Relaxed surfaces of TiMo2B2 (P4/mbm)

Miller indices refer to the conventional cell with roughly a = 6.0 Å, c = 3.1 Å. A slab's termination, or an adsorbate's site, needn't be the most stable one. Unless it was free, the lattice is the bulk crystal's, which may come from another functional.

A (100) slab (8 B, 8 Mo and 4 Ti atoms), relaxed in RPBE:
20
Lattice="3.176 0 0 0 6.0185 0 0 0 25.8462" pbc="T T F"
Mo 1.588 5.089 7.536
B 0 0.547 7.942
Ti 0 2.995 8.231
B 0 5.278 9.153
Mo 1.588 1.096 9.531
Mo 1.588 4.049 10.341
B 0 2.368 10.732
Ti 0 0.014 11.427
B 0 3.682 12.069
Mo 1.588 1.967 12.491
Mo 1.588 4.977 13.355
B 0 0.673 13.777
Ti 0 3.023 14.419
B 0 5.377 15.114
Mo 1.588 1.039 15.505
Mo 1.588 4.106 16.316
B 0 2.269 16.693
Ti 0 6.005 17.615
B 0 3.556 17.904
Mo 1.588 2.08 18.31

A (100) slab with CO added as an adsorbate (16 B, 1 C, 16 Mo, 1 O and 8 Ti atoms), relaxed in RPBE with the first 28 atoms held:
42
Lattice="-6.352 0 0 -3.176 -6.0185 0 0 0 25.8462" pbc="T T F"
Mo -4.764 -0.929 6.286
Mo -1.588 -0.929 6.286
B -6.352 -5.472 6.692
B -3.176 -5.472 6.692
Ti -6.352 -3.023 6.981
Ti -3.176 -3.023 6.981
B -6.352 -0.741 7.903
B -3.176 -0.741 7.903
Mo -7.94 -4.922 8.281
Mo -4.764 -4.922 8.281
Mo -4.764 -1.97 9.091
Mo -1.588 -1.97 9.091
B -6.352 -3.651 9.482
B -3.176 -3.651 9.482
Ti -6.352 -6.005 10.177
Ti -3.176 -6.005 10.177
B -6.352 -2.337 10.819
B -3.176 -2.337 10.819
Mo -7.94 -4.051 11.241
Mo -4.764 -4.051 11.241
Mo -4.764 -1.042 12.105
Mo -1.588 -1.042 12.105
B -6.352 -5.346 12.527
B -3.176 -5.346 12.527
Ti -6.352 -2.996 13.169
Ti -3.176 -2.996 13.169
B -6.352 -0.642 13.864
B -3.176 -0.642 13.864
Mo -7.94 -4.989 14.26
Mo -4.764 -4.982 14.265
Mo -4.764 -1.903 15.045
Mo -1.588 -1.905 15.063
B -6.34 -3.745 15.443
B -3.189 -3.745 15.443
Ti -6.361 -0.026 16.378
Ti -3.167 -0.026 16.378
B -6.347 -2.447 16.637
B -3.181 -2.447 16.637
Mo -7.94 -3.958 17.082
Mo -4.764 -3.889 17.073
C -7.94 -5.4 18.492
O -4.764 -0.184 19.366

A (100) slab with CO added as an adsorbate (16 B, 1 C, 16 Mo, 1 O and 8 Ti atoms), relaxed in RPBE with the first 28 atoms held:
42
Lattice="-6.352 0 0 -3.176 -6.0185 0 0 0 25.8462" pbc="T T F"
Mo -4.764 -0.929 6.286
Mo -1.588 -0.929 6.286
B -6.352 -5.472 6.692
B -3.176 -5.472 6.692
Ti -6.352 -3.023 6.981
Ti -3.176 -3.023 6.981
B -6.352 -0.741 7.903
B -3.176 -0.741 7.903
Mo -7.94 -4.922 8.281
Mo -4.764 -4.922 8.281
Mo -4.764 -1.97 9.091
Mo -1.588 -1.97 9.091
B -6.352 -3.651 9.482
B -3.176 -3.651 9.482
Ti -6.352 -6.005 10.177
Ti -3.176 -6.005 10.177
B -6.352 -2.337 10.819
B -3.176 -2.337 10.819
Mo -7.94 -4.051 11.241
Mo -4.764 -4.051 11.241
Mo -4.764 -1.042 12.105
Mo -1.588 -1.042 12.105
B -6.352 -5.346 12.527
B -3.176 -5.346 12.527
Ti -6.352 -2.996 13.169
Ti -3.176 -2.996 13.169
B -6.352 -0.642 13.864
B -3.176 -0.642 13.864
Mo -7.936 -4.971 14.26
Mo -4.761 -4.992 14.278
Mo -4.776 -1.901 15.043
Mo -1.579 -1.912 15.057
B -3.167 -3.735 15.422
B -6.369 -3.734 15.459
Ti -3.176 -0.021 16.331
Ti -6.287 -0.093 16.401
B -3.151 -2.413 16.596
B -6.41 -2.477 16.67
Mo -7.982 -3.97 17.081
Mo -4.675 -3.872 17.116
C -3.524 -4.949 18.294
O -8.847 -5.617 18.608
